Relaxed structures: TlZr on amorphous SiO2

The learned potential PET-MAD made the oxide and the electrode by melting and quenching. DFT then relaxed the atoms toward forces of 0.1 eV/Å.

A periodic stack of oxide and electrode (O68Si34Tl24Zr23), relaxed in r2SCAN:
149
Lattice="10.5 0 0 0 10.5 0 0 0 26.206" pbc="T T T"
Si 5.693 2.09 0.079
Si 2.532 8.311 0.157
O 6.811 8.705 0.232
O 2.059 6.758 0.266
O 4.296 2.803 0.416
Si 5.34 9.445 0.393
O 9.283 9.836 0.387
O 8.595 4.201 0.574
Si 3.081 3.602 1.114
Si 8.188 8.908 1.108
O 6.788 2.374 1.228
O 2.133 9.267 1.411
O 8.993 7.573 1.65
Si 8.121 3.126 1.761
O 2.089 2.634 1.934
O 4.998 9.569 1.96
O 9.236 1.991 2.14
O 3.695 4.696 2.158
O 7.654 9.612 2.451
Si 1.888 9.88 2.92
O 0.312 10.389 2.914
Si 6.149 9.759 3.042
O 7.72 3.832 3.185
Si 9.278 7.239 3.207
Si 9.902 1.175 3.411
O 2.681 0.712 3.467
Si 2.064 2.24 3.507
O 6.146 0.727 3.688
O 10.448 6.153 3.715
Si 3.837 4.665 3.784
O 7.908 6.777 3.937
O 2.461 8.667 3.856
O 0.535 2.167 4.063
O 5.881 8.58 4.081
O 5.343 4.288 4.216
O 2.886 3.417 4.291
O 9.917 8.365 4.264
O 3.496 6.158 4.355
O 8.718 0.797 4.486
Si 6.851 3.852 4.575
Si 7.145 0.904 4.966
Si 3.026 7.606 4.956
Si 0.135 7.118 5.082
O 6.904 2.444 5.403
Si 7.858 6.481 5.542
O 7.442 4.933 5.644
O 1.595 7.239 5.738
Si 5.832 8.689 5.692
O 4.219 8.268 5.898
O 6.587 10.178 5.959
O 9.433 6.653 6.184
O 6.818 7.501 6.25
Tl 10.221 9.969 7.645
Tl 3.225 0.84 7.733
Tl 0.505 3.242 8.248
Zr 10.123 6.699 8.536
Tl 2.309 5.467 8.671
Tl 8.109 4.337 8.785
Tl 6.424 9.61 9.131
Zr 8.748 1.54 9.591
Tl 1.808 8.688 9.602
Tl 5.734 2.19 9.704
Tl 5.357 5.242 9.756
Zr 1.151 1.106 10.351
Zr 9.152 9.221 10.504
Zr 3.178 3.393 10.877
Zr 7.915 6.474 10.88
Zr 3.853 10.477 11.059
Zr 3.131 6.535 11.291
Zr 0.246 3.853 11.447
Tl 0.159 6.799 11.763
Tl 5.697 8.18 11.857
Zr 6.814 0.451 12.046
Tl 7.859 3.443 12.067
Zr 9.602 0.821 12.568
Zr 1.379 9.305 12.757
Zr 5.43 5.33 13.008
Tl 4.767 2.365 13.226
Zr 1.893 1.675 13.362
Zr 8.426 8.586 13.51
Zr 1.886 4.959 13.798
Zr 8.867 5.608 13.898
Tl 3.472 7.485 14.171
Zr 5.145 9.978 14.305
Zr 10.077 3.143 14.559
Tl 7.77 0.719 15.107
Zr 6.924 3.57 15.146
Tl 6.434 7.108 15.318
Tl 0.39 7.674 15.292
Zr 0.167 0.153 15.376
Tl 4.119 4.461 15.73
Zr 2.744 9.946 15.725
Zr 1.892 2.485 16.525
Tl 4.817 1.609 16.551
Tl 0.912 5.244 16.799
Tl 8.508 8.659 17.111
Tl 8.199 5.398 17.275
Tl 9.485 2.406 17.511
Tl 10.122 4.619 19.768
O 3.598 10.482 19.991
O 3.596 2.843 20.149
O 4.905 5.341 20.166
O 8.114 1.198 20.303
O 5.258 8.101 20.314
O 10.212 9.884 20.473
O 6.07 3.05 20.726
Si 4.784 9.616 20.747
O 5.882 0.327 20.808
Si 3.221 1.391 20.787
O 1.611 1.339 20.932
Si 4.666 3.874 20.86
Si 6.774 1.663 21.116
Si 5.19 6.653 21.122
Si 8.873 0.051 21.169
Si 0.646 0.219 21.562
O 7.81 9.514 21.841
O 6.502 6.215 22.057
O 3.916 6.716 22.143
O 9.815 0.859 22.277
O 3.98 1.396 22.254
O 4.23 9.349 22.253
O 4.127 4.173 22.386
O 7.323 1.916 22.637
O 1.445 9.819 22.631
Si 4.379 0.132 23.225
Si 3.854 5.537 23.267
Si 7.208 9.411 23.367
Si 6.569 6.41 23.719
O 5.96 10.469 23.668
O 6.546 8.018 23.766
Si 7.683 2.413 24.133
O 8.696 3.677 24.131
O 2.44 5.613 24.057
O 8.592 9.541 24.186
Si 1.697 10.079 24.212
O 5.158 5.766 24.251
O 3.207 0.207 24.358
O 7.812 5.929 24.684
O 0.435 0.408 24.818
O 6.267 2.701 24.886
O 1.714 8.705 25.022
O 8.466 1.382 25.107
Si 9.38 0.067 25.152
Si 8.915 4.826 25.267
O 10.459 5.419 25.256
Si 1.597 5.542 25.468
O 4.13 8.534 26.017
O 5.442 0.492 26.132
O 2.14 4.211 26.176

A periodic stack of oxide and electrode (O68Si34Tl24Zr23), relaxed in r2SCAN:
149
Lattice="10.5 0 0 0 10.5 0 0 0 27.183" pbc="T T T"
O 1.248 6.026 0.039
O 3.528 0.254 0.13
O 2.573 3.75 0.568
O 5.194 8.81 0.848
Si 6.575 7.997 0.991
O 9.938 7.771 1.072
Si 0.375 6.477 1.337
O 7.73 9.054 1.367
Si 4.163 9.943 1.357
O 9.983 5.162 1.707
O 1.526 1.564 1.89
Si 2.333 2.994 2.002
Si 9.197 8.877 2.017
O 2.904 9.113 1.966
O 9.927 10.322 1.979
O 6.407 6.828 2.139
O 4.907 0.541 2.291
Si 0.134 1.121 2.643
O 9.746 2.512 2.613
O 1.331 6.993 2.555
O 3.706 2.764 2.802
O 1.407 3.949 2.928
Si 10.286 4.042 2.854
O 3.855 6.769 2.866
Si 2.635 7.85 2.939
Si 5.349 7.152 3.319
Si 4.505 1.537 3.507
O 9.006 8.279 3.518
O 5.464 8.795 3.601
O 0.443 0.642 4.166
O 9.745 4.675 4.201
O 5.705 2.205 4.358
O 2.549 8.535 4.407
O 3.558 0.642 4.482
O 5.622 6.849 4.918
O 7.22 4.391 4.954
Si 8.779 8.193 5.126
Si 5.758 8.495 5.199
Si 3.14 9.791 5.265
Si 8.69 4.97 5.377
Si 6.665 2.914 5.474
O 8.781 6.614 5.599
O 7.302 8.809 5.56
Si 0.312 0.07 5.681
O 7.982 1.973 5.67
O 9.914 9.189 5.757
O 4.535 9.232 6.005
O 1.857 10.222 6.197
Tl 2.102 4.69 6.355
O 10.239 1.261 6.614
O 9.208 4.042 6.626
O 6.019 3.11 6.946
Si 8.981 2.36 6.963
Tl 2.275 7.521 7.884
Tl 7.656 9.41 8.507
Tl 1.261 2.959 8.941
Zr 6.606 3.193 8.881
Tl 10.017 6.022 8.937
Tl 3.887 5.127 9.09
Zr 9.246 1.287 9.528
Zr 2.293 10.35 9.663
Tl 5.042 8.457 9.931
Tl 7.172 5.839 10.218
Tl 10.201 9.117 10.525
Tl 6.463 0.772 10.744
Zr 3.932 2.514 10.662
Zr 2.371 7.596 10.924
Tl 9.194 3.676 11.272
Tl 1.825 4.654 11.64
Zr 1.155 1.617 11.775
Zr 7.494 8.621 11.799
Zr 4.745 5.566 12.095
Zr 3.763 10.243 12.304
Zr 6.304 3.223 12.399
Zr 10.108 6.696 12.504
Zr 8.913 0.86 12.922
Zr 1.019 9.178 13.277
Zr 7.742 5.753 13.389
Zr 3.503 2.857 13.551
Zr 2.568 6.683 13.79
Tl 5.442 7.955 13.919
Zr 6.151 0.534 14.041
Zr 10.45 3.752 14.079
Zr 8.573 8.687 14.566
Zr 1.081 1.238 14.848
Tl 7.586 3.09 15.01
Zr 5.16 4.888 15.049
Zr 3.395 9.851 15.348
Zr 10.389 6.438 15.545
Tl 2.209 4.382 15.853
Tl 8.965 0.797 16.215
Tl 4.08 1.964 16.466
Tl 7.412 6.496 16.479
Tl 0.802 9.057 16.482
Tl 6.311 9.187 16.838
Tl 3.781 7.191 16.864
Tl 9.408 4.027 17.352
Tl 6.209 4.034 17.85
Tl 6.642 1.101 18.529
O 0.047 3.079 19.883
O 2.353 2.022 20.672
O 4.814 0.827 20.917
Si 0.762 2.009 20.944
O 5.954 5.545 20.87
O 0.218 0.481 21.014
O 8.442 4.135 21.131
O 10.451 8.211 21.092
Si 10.058 4.035 21.16
Si 3.772 2.034 21.413
O 4.463 3.473 21.425
O 0.122 5.545 21.435
Si 7.404 5.285 21.632
O 8.275 6.645 21.694
Si 9.878 6.916 21.908
Si 0.098 9.632 21.914
Si 5.152 4.761 22.108
O 0.287 2.981 22.202
Si 4.752 0.179 22.437
O 4.049 9.232 22.578
O 1.422 9.52 22.848
O 9.218 9.655 22.804
O 3.674 1.363 22.913
O 6.591 4.623 22.928
O 4.034 5.432 23.038
O 6.139 0.28 23.254
O 10.015 7.314 23.507
Si 2.764 8.995 23.578
O 2.676 7.431 23.973
Si 9.066 8.558 24.026
O 7.618 7.867 24.257
O 10.287 1.493 24.365
Si 3.717 6.26 24.403
Si 6.239 0.382 24.887
O 5.119 6.945 24.862
O 3.072 9.828 24.917
O 7.713 0.941 25.295
Si 6.385 7.842 25.316
O 9.478 9.491 25.31
Si 9.317 0.63 25.407
O 4.946 1.231 25.39
O 3.047 5.27 25.514
O 5.994 9.402 25.48
O 2.237 1.687 25.581
Si 0.687 2.132 25.619
Si 3.454 0.647 25.772
O 0.799 3.747 25.834
Si 1.929 4.696 26.572
O 10.147 1.327 26.673
O 6.882 7.289 26.752

A periodic stack of oxide and electrode (O68Si34Tl24Zr23), relaxed in r2SCAN:
149
Lattice="10.5 0 0 0 10.5 0 0 0 26.9095" pbc="T T T"
Si 2.907 5.677 0.253
Si 1.468 9.903 0.406
O 0.468 2.448 0.602
Si 0.205 6.987 0.606
O 1.36 5.848 0.749
O 0.855 8.454 0.702
O 6.506 8.895 1.027
Si 3.865 3.172 1.422
O 3.741 4.804 1.356
O 9.521 6.952 1.7
O 1.42 0.301 1.757
Si 1.121 1.887 1.993
O 2.533 2.65 2.19
O 5.154 2.574 2.194
O 7.093 0.682 2.443
Si 6.77 9.563 2.45
O 8.023 8.713 3.12
O 5.265 9.475 3.111
Si 6.238 1.88 3.175
O 0.103 2.102 3.244
Si 9.141 7.505 3.162
O 7.07 3.097 3.849
O 0.08 7.87 3.879
O 8.601 6.221 3.987
O 3.049 0.57 4.289
Si 4.537 10.345 4.272
O 5.54 1.115 4.447
Si 10.314 2.582 4.782
O 10.355 4.221 4.765
O 4.438 5.182 5.111
Si 9.318 5.414 5.201
O 2.071 6.265 5.173
Si 0.829 7.339 5.23
O 8.821 2.262 5.449
Si 7.474 3.277 5.424
O 4.356 9.222 5.418
O 1.023 1.86 5.631
Si 2.554 1.294 5.7
O 1.499 8.679 5.84
O 8.081 4.692 5.938
O 3.536 2.566 5.954
O 10.165 6.525 6.049
Si 4.489 3.867 6.149
Si 3.394 6.043 6.115
O 6.031 3.285 6.258
Si 3.021 9.008 6.328
O 2.763 0.084 6.831
O 3.504 7.503 6.906
O 3.633 4.83 7.251
Tl 6.196 1.03 8.437
Tl 9.283 0.937 8.781
Tl 5.553 6.845 9.024
Tl 10.042 8.266 9.5
Tl 1.293 3.79 9.734
Tl 3.712 2.053 10.047
Tl 8.549 3.788 10.213
Tl 2.627 6.798 10.477
Tl 7.147 9.459 10.635
Tl 1.175 0.372 10.871
Tl 5.04 4.57 11.327
Zr 7.519 6.494 11.256
Zr 10.416 5.901 11.642
Zr 6.344 1.965 11.8
Tl 3.91 10.115 12.08
Zr 4.997 7.386 12.342
Zr 9.202 1.217 12.382
Tl 9.373 8.608 12.686
Tl 1.064 3.238 12.834
Zr 1.73 8.12 13.066
Tl 8.365 4.332 13.341
Zr 4.019 2.361 13.397
Zr 6.493 9.872 13.537
Zr 2.792 5.479 13.707
Zr 1.517 0.354 14.087
Zr 5.504 4.951 14.284
Zr 7.457 7.1 14.635
Tl 7.074 1.934 14.796
Zr 4.233 8.016 15.038
Zr 0.163 5.798 15.099
Zr 9.966 2.464 15.282
Zr 9.27 9.893 15.35
Zr 2.399 3.058 15.769
Tl 4.063 0.415 15.882
Zr 1.396 8.507 16.331
Zr 8.005 4.57 16.439
Tl 6.677 9.274 16.763
Tl 5.146 3.267 16.95
Tl 2.621 5.775 17.049
Zr 5.679 6.353 17.133
Tl 0.699 0.729 17.294
Zr 9.105 7.243 17.318
Zr 7.87 1.607 17.801
Zr 0.135 3.936 17.834
Tl 3.961 8.584 18.556
Tl 3.233 1.157 19.178
Tl 7.685 5.299 19.326
O 6.744 2.019 19.471
Si 9.651 1.406 19.93
O 0.015 2.947 20.014
O 0.31 0.301 20.446
O 0.638 8.023 20.524
O 1.097 5.241 20.784
Si 6.969 1.62 21.008
O 6.154 0.209 21.228
O 8.592 1.504 21.22
Si 0.318 3.873 21.31
Si 0.369 9.453 21.335
Si 1.115 6.75 21.451
O 9.394 9.322 21.985
O 9.493 4.393 22.115
O 2.571 7.128 22.074
O 6.394 2.618 22.196
O 1.131 2.964 22.388
O 4.298 9.109 22.429
O 1.613 9.528 22.41
Si 5.628 10.012 22.594
O 0.041 6.712 22.668
Si 2.842 8.539 22.864
O 6.91 9.12 23.083
Si 9.851 5.413 23.34
Si 8.496 9.463 23.303
O 5.244 0.738 23.609
Si 5.842 2.263 23.684
O 8.617 0.449 23.931
Si 1.002 3.158 24.004
O 0.521 4.696 24.222
O 8.56 5.864 24.185
O 4.794 3.353 24.263
O 9.108 8.454 24.391
O 2.799 8.297 24.475
O 2.377 2.688 24.668
O 6.978 2.231 24.84
O 10.414 2.291 24.802
Si 8.717 7.131 25.196
Si 7.856 0.959 25.272
Si 3.625 3.406 25.374
O 5.101 8.639 25.623
O 3.132 4.903 25.749
O 7.061 10.185 25.812
Si 3.549 8.436 25.909
O 7.369 7.448 26.005
O 9.978 6.752 26.112
O 0.603 0.171 26.19
Si 10.363 1.608 26.26
Si 6.521 8.785 26.341
O 8.79 1.4 26.509
O 2.965 9.7 26.742
O 3.971 2.659 26.782
O 3.448 7.161 26.896

A periodic stack of oxide and electrode (O68Si34Tl24Zr23), relaxed in r2SCAN:
149
Lattice="10.5 0 0 0 10.5 0 0 0 26.4719" pbc="T T T"
O 6.615 5.129 0.091
Si 7.887 4.131 0.151
Si 5.077 5.547 0.395
O 0.638 2.944 0.626
O 9.254 4.874 0.597
O 3.185 2.155 0.687
O 9.142 9.656 0.964
O 7.666 2.937 1.226
O 1.257 5.461 1.199
O 4.934 6.938 1.221
Si 3.929 8.206 1.234
Si 0.1 4.326 1.302
O 4.449 4.4 1.334
Si 4.058 2.92 1.806
O 2.492 7.742 1.818
O 10.328 7.526 1.924
O 5.396 2.043 2.016
O 4.549 9.383 2.146
Si 1.25 6.779 2.153
Si 9.649 8.931 2.32
Si 6.875 2.441 2.549
O 10.3 4.145 2.894
O 3.113 3.092 3.105
O 0.303 9.693 3.163
O 7.732 1.266 3.313
O 8.334 8.845 3.253
O 6.649 3.6 3.676
O 1.244 6.228 3.69
O 7.578 6.332 3.655
Si 4.816 9.571 3.715
O 0.978 1.573 3.757
Si 7.399 7.896 4.143
O 5.241 0.576 4.156
Si 0.4 4.929 4.197
O 5.906 8.478 4.193
Si 2.12 2.61 4.27
Si 0.46 0.189 4.422
O 3.406 9.446 4.506
Si 8.164 1.106 4.899
O 1.403 3.897 4.947
O 9.523 0.326 5.113
O 9.677 5.381 5.158
Si 8.169 5.957 5.166
O 2.986 1.728 5.304
Si 6.888 3.471 5.285
O 8.266 2.622 5.476
Si 3.015 0.113 5.592
O 8.006 7.525 5.649
Si 5.548 0.954 5.731
O 1.423 10.256 5.678
O 7.059 0.351 5.847
O 5.677 2.575 5.926
O 7.136 4.936 5.899
O 4.365 0.187 6.572
Tl 9.597 10.325 8.417
Tl 2.358 8.995 8.742
Tl 3.621 5.375 8.919
Tl 8.189 5.498 9.293
Tl 5.332 8.153 9.354
Tl 1.614 1.686 9.467
Zr 10.373 7.656 9.738
Tl 4.532 0.823 9.799
Zr 9.371 2.713 9.801
Zr 7.293 0.108 10.459
Zr 6.387 3.33 10.521
Tl 0.925 5.044 10.834
Zr 7.865 7.748 11.397
Tl 2.688 7.456 11.47
Tl 10.052 10.345 11.523
Zr 3.455 3.259 11.589
Zr 5.306 5.807 11.884
Zr 2.432 10.418 12.18
Zr 8.681 4.894 12.379
Zr 8.225 2.09 12.494
Zr 5.25 8.748 12.473
Zr 0.663 2.645 12.707
Tl 5.388 1.189 12.799
Zr 0.047 7.754 12.875
Zr 2.506 5.107 13.635
Zr 7.806 9.918 13.66
Zr 5.937 3.998 13.769
Zr 7.647 7.004 14.314
Zr 3.033 1.765 14.47
Zr 0.323 0.232 14.556
Zr 2.377 8.424 14.56
Tl 10.419 5.572 14.888
Tl 4.744 6.681 14.918
Zr 8.7 3.219 15.123
Zr 5.253 9.578 15.315
Zr 5.932 1.962 15.898
Tl 0.926 2.933 16.211
Tl 3.829 4.07 16.312
Tl 10.202 8.419 16.276
Tl 8.4 0.567 16.493
Tl 6.813 4.924 16.696
Tl 2.823 10.348 16.832
Tl 2.023 6.383 17.163
Tl 7.432 8.145 17.33
Tl 9.535 5.461 18.151
Tl 4.66 7.354 18.368
Tl 5.731 0.185 18.517
O 5.3 3.985 19.446
O 2.982 2.269 20.425
O 7.858 3.294 20.445
O 0.196 3.285 20.508
Si 4.084 3.531 20.504
Si 6.426 4.063 20.693
O 2.785 4.573 20.659
O 9.358 1.095 20.888
Si 1.771 3.289 20.996
O 0.28 9.19 20.957
Si 9.247 2.705 21.1
O 6.763 5.595 21.145
O 8.973 7.034 21.273
O 5.255 3.425 21.699
Si 10.095 10.471 21.775
Si 9.95 8.138 21.928
Si 7.726 6.429 22.147
O 1.658 3.083 22.596
O 9.118 9.425 22.598
O 9.071 2.982 22.682
O 0.586 0.679 22.843
O 7.083 7.711 22.892
O 0.32 7.381 23.062
O 8.257 5.423 23.286
O 2.554 5.341 23.353
Si 1.594 4.129 23.809
Si 9.017 4.113 23.838
O 3.674 7.62 23.845
O 5.414 9.594 23.962
O 0.054 4.502 24.154
Si 6.735 8.603 24.197
Si 0.826 0.263 24.399
O 1.488 9.293 24.411
Si 3.075 6.289 24.536
Si 0.748 7.859 24.563
Si 4.552 8.522 24.851
O 8.209 3.564 25.125
O 7.774 9.41 25.089
O 9.928 0.243 25.197
O 1.758 1.23 25.244
O 2.273 3.669 25.188
O 5.904 7.639 25.229
O 1.714 6.797 25.284
O 4.143 5.637 25.541
O 9.946 8.077 25.485
Si 9.182 9.468 25.837
Si 1.934 2.488 26.223
O 3.765 8.854 26.218

A periodic stack of oxide and electrode (O68Si34Tl24Zr23), relaxed in r2SCAN:
149
Lattice="10.5 0 0 0 10.5 0 0 0 26.7244" pbc="T T T"
O 5.834 4.438 0.008
Si 0.862 6.044 0.143
O 1.442 1.761 0.344
Si 0.513 3.11 0.488
O 4.715 8.052 0.588
O 7.389 9.686 0.635
O 1.083 4.578 0.813
O 1.021 9.683 0.823
O 0.436 7.131 1.267
Si 5.784 5.167 1.441
O 7.015 6.295 1.538
O 9.9 2.905 1.665
O 4.303 5.779 1.707
Si 4.144 7.395 1.947
Si 1.144 8.455 1.889
O 2.656 7.983 2.195
Si 7.644 10.086 2.153
O 9.162 0.144 2.339
O 6.533 0.767 2.42
O 6.394 4.381 2.767
O 9.032 5.08 2.996
Si 7.501 5.624 2.981
Si 9.742 3.637 3.106
O 5.009 7.743 3.236
O 7.422 8.915 3.241
O 0.43 8.978 3.266
Si 10.213 10.41 3.561
O 0.923 1.03 3.68
Si 5.832 0.868 3.844
O 0.736 3.662 3.805
O 4.559 1.847 4.049
O 8.84 2.73 4.097
O 7.188 6.612 4.195
Si 6.32 8.056 4.152
O 5.41 9.941 4.464
Si 1.101 2.325 4.65
O 9.317 0.159 4.915
O 6.997 1.404 4.917
Si 8.91 1.699 5.357
O 2.487 2.496 5.494
Si 3.953 1.762 5.582
O 5.948 8.147 5.758
O 0.001 2.154 5.877
O 3.771 0.252 6.086
Si 5.055 9.548 6.225
Tl 2.55 6.223 6.444
Si 6.544 1.491 6.524
O 5.194 2.413 6.507
O 8.102 1.991 6.853
O 6.252 -0.001 6.997
Tl 8.732 8.118 7.13
Tl 10.041 5.15 7.638
Zr 1.058 2.626 7.844
Tl 3.839 8.612 8.405
Tl 5.976 5.917 8.46
Tl 0.424 10.316 8.58
Tl 3.294 4.313 8.771
Zr 8.848 2.862 9.021
Zr 0.918 7.313 9.041
Tl 3.286 1.307 9.513
Zr 8.445 6.024 10.098
Zr 6.043 3.372 10.388
Zr 0.763 4.293 10.565
Zr 3.756 6.554 10.757
Zr 9.452 8.895 10.934
Tl 6.363 8.128 11.025
Zr 2.053 9.355 11.047
Tl 7.828 0.989 11.125
Zr 0.375 1.523 11.162
Zr 4.988 0.214 11.66
Zr 3.519 3.391 11.876
Zr 0.924 6.723 11.979
Zr 8.688 3.906 12.159
Zr 5.948 5.439 12.68
Tl 8.653 6.864 13.166
Zr 3.701 8.392 13.346
Tl 2.421 0.827 13.368
Zr 6.318 2.525 13.414
Zr 0.134 9.325 13.609
Zr 7.274 9.647 13.589
Zr 0.936 3.49 13.786
Zr 3.18 5.639 13.876
Tl 9.131 1.416 14.05
Tl 4.986 0.322 15.055
Zr 3.741 3.072 15.055
Tl 5.859 7.391 15.131
Tl 0.741 6.645 15.221
Tl 9.172 4.163 15.77
Tl 6.326 4.337 16.014
Tl 8.875 8.552 16.022
Tl 1.037 1.316 16.246
Tl 2.42 9.151 16.24
Zr 1.644 4.26 16.725
Tl 3.963 5.992 17.267
Tl 4.085 2.063 17.983
Tl 7.165 6.905 18.09
O 8.842 4.285 19.481
O 0.766 5.569 19.738
O 0.809 2.87 19.785
Si 10.398 4.201 20.069
O 2.012 0.429 20.741
O 2.031 8.062 20.78
Si 1.478 6.491 20.949
Si 1.111 1.794 21.016
Si 8.29 4.585 21.039
O 9.15 8.628 21.125
O 10.12 1.063 21.201
O 8.177 6.191 21.232
O 2.618 5.434 21.46
O 6.967 3.85 21.582
O 9.782 4.125 21.622
Si 1.917 9.511 21.603
Si 9.607 10.089 21.768
O 0.253 6.676 21.972
Si 9.225 7.207 21.956
O 1.896 2.83 22.097
O 4.407 3.609 22.376
O 0.503 9.58 22.444
Si 2.862 4.152 22.463
O 8.211 10.421 22.485
Si 5.962 3.326 22.774
O 2.978 9.685 22.812
O 6.308 1.74 23.011
O 8.835 7.163 23.52
Si 7.611 0.942 23.561
O 8.823 1.985 23.892
O 2.627 4.91 23.918
O 2.099 7.672 24.117
O 6.287 4.085 24.152
Si 2.56 9.245 24.327
Si 2.835 6.326 24.716
O 7.368 0.093 24.914
O 4.407 6.697 24.908
Si 8.94 6.798 25.093
O 1.521 10.268 25.077
O 3.903 9.276 25.213
O 6.356 8.297 25.312
Si 9.158 2.207 25.457
O 7.85 5.654 25.475
Si 6.984 4.292 25.596
O 10.332 6.161 25.627
O 10.345 3.26 25.733
Si 4.837 8.053 25.712
O 8.831 8.286 25.757
Si 7.535 9.258 25.833
O 7.821 2.951 26.035
O 9.766 0.795 26.092
O 2.323 6.296 26.246
Si 0.829 0.352 26.445

A periodic stack of oxide and electrode (O68Si34Tl24Zr23), relaxed in r2SCAN:
149
Lattice="10.5 0 0 0 10.5 0 0 0 25.2448" pbc="T T T"
Si 6.57 5.306 0.268
O 8.96 3.093 0.443
Si 3.81 6.437 0.461
O 2.933 5.09 0.771
O 5.398 10.287 0.823
Si 4.029 0.691 0.858
O 5.321 6.097 0.857
O 7.985 10.472 0.902
Si 0.305 7.637 0.96
O 9.188 7.776 1.013
O 0.595 6.049 1.071
O 2.774 10.213 1.111
O 0.875 3.378 1.337
O 7.745 5.467 1.378
O 3.362 7.628 1.44
Si 1.546 4.856 1.576
Si 9.876 2.866 1.756
Si 8.342 6.822 2.015
O 4.073 1.804 2.053
O 1.06 8.506 2.121
Si 2.637 8.922 2.064
O 9.759 1.302 2.267
Si 8.296 0.553 2.375
O 7.26 1.757 2.667
O 7.121 7.663 2.654
O 9.318 3.817 2.937
O 1.724 4.94 3.187
O 9.431 6.545 3.169
O 5.565 3.598 3.428
O 3.396 9.407 3.424
Si 4.356 2.45 3.525
O 8.036 9.94 3.544
Si 6.672 2.488 3.981
Si 7.261 8.56 3.992
O 2.976 2.907 4.236
O 5.386 1.515 4.493
Si 1.804 4.01 4.512
Si 9.317 3.793 4.557
O 3.202 7.214 4.62
O 5.731 8.65 4.567
Si 4.067 8.6 4.67
Si 9.47 6.722 4.771
O 7.945 2.923 4.912
O 0.365 3.305 4.886
O 8.235 7.782 5.082
O 0.472 7.141 5.188
O 9.1 5.22 5.294
O 2.16 5.093 5.7
Si 2.012 6.842 5.751
O 3.824 9.261 6.13
Tl 0.565 0.249 7.061
Zr 5.171 10.439 7.25
Tl 7.998 0.849 7.52
Tl 3.988 2.595 7.657
Zr 3.137 5.317 7.739
Zr 6.263 7.446 7.923
Zr 3.026 8.293 8.054
Tl 0.933 3.271 8.735
Tl 6.092 4.556 8.68
Tl 9.137 6.794 8.708
Zr 2.92 0.565 9.547
Tl 0.497 9 9.81
Zr 7.924 9.412 9.797
Zr 6.052 1.729 9.869
Zr 1.166 5.957 9.93
Zr 9.802 1.293 9.986
Zr 5.169 9.294 10.123
Zr 8.626 4.142 10.324
Tl 4.206 6.443 10.308
Zr 3.189 3.591 10.81
Zr 7.046 6.816 11.041
Zr 2.748 8.754 11.866
Zr 5.756 3.962 11.978
Tl 1.515 1.058 12.087
Zr 10.025 6.922 12.136
Zr 7.85 1.878 12.307
Zr 0.337 3.736 12.324
Zr 4.464 1.129 12.425
Zr 6.739 9.395 12.793
Tl 9.635 9.917 12.76
Tl 2.315 5.973 12.871
Zr 8.109 4.872 13.338
Zr 5.205 6.776 13.428
Tl 3.031 3.295 13.988
Tl 1.112 8.406 14.636
Tl 4.098 9.387 14.611
Tl 8.053 7.471 14.717
Tl 9.62 2.468 14.813
Zr 1.572 0.788 15.02
Tl 6.574 1.063 15.008
Tl 5.79 4.094 15.205
Tl 0.064 5.412 15.18
Tl 3.204 6.278 16.05
Tl 9.153 10.18 16.097
Tl 4.023 1.705 16.514
Tl 6.19 8.639 16.828
Tl 10.359 7.442 17.547
O 7.531 10.35 19.408
O 9.406 1.73 19.675
O 1.774 2.035 19.854
O 6.662 7.487 19.902
O 6.961 2.529 20.12
O 4.402 2.757 20.094
Si 7.944 1.242 20.241
Si 7.061 9.021 20.29
O 1.355 5.943 20.418
Si 0.255 2.102 20.492
O 5.838 4.975 20.571
Si 5.743 3.359 20.805
Si 3.046 2.345 20.864
O 0.083 3.624 21.1
Si 6.467 6.373 21.134
O 6.012 9.721 21.373
Si 1.3 4.641 21.469
O 8.222 8.853 21.473
O 0.331 0.955 21.608
O 2.595 3.694 21.659
Si 1.609 6.952 21.715
O 3.11 7.503 21.672
O 7.909 5.938 21.769
O 7.941 0.875 21.858
O 3.381 1.145 21.905
O 0.668 8.209 22.078
O 5.551 7.142 22.251
O 5.589 3.085 22.419
Si 7.346 9.929 22.366
O 1.338 5.681 22.748
Si 4.179 7.793 22.851
Si 0.291 0.76 23.188
O 4.029 9.386 23.248
Si 3.283 0.341 23.312
O 7.969 3.13 23.251
Si 8.477 6.032 23.29
O 9.146 7.451 23.528
Si 10.354 8.473 23.463
O 9.8 10.013 23.533
O 1.715 0.194 23.66
O 10.429 2.216 23.803
Si 6.467 2.884 23.765
O 9.564 4.898 23.775
O 7.021 9.553 23.897
Si 9.299 3.334 24.122
O 7.151 6.008 24.196
O 3.771 6.935 24.169
O 6.477 1.421 24.393
O 3.84 1.234 24.573
O 0.794 8.189 24.76
O 6.089 3.84 25.023
Si 6.718 0.039 25.157
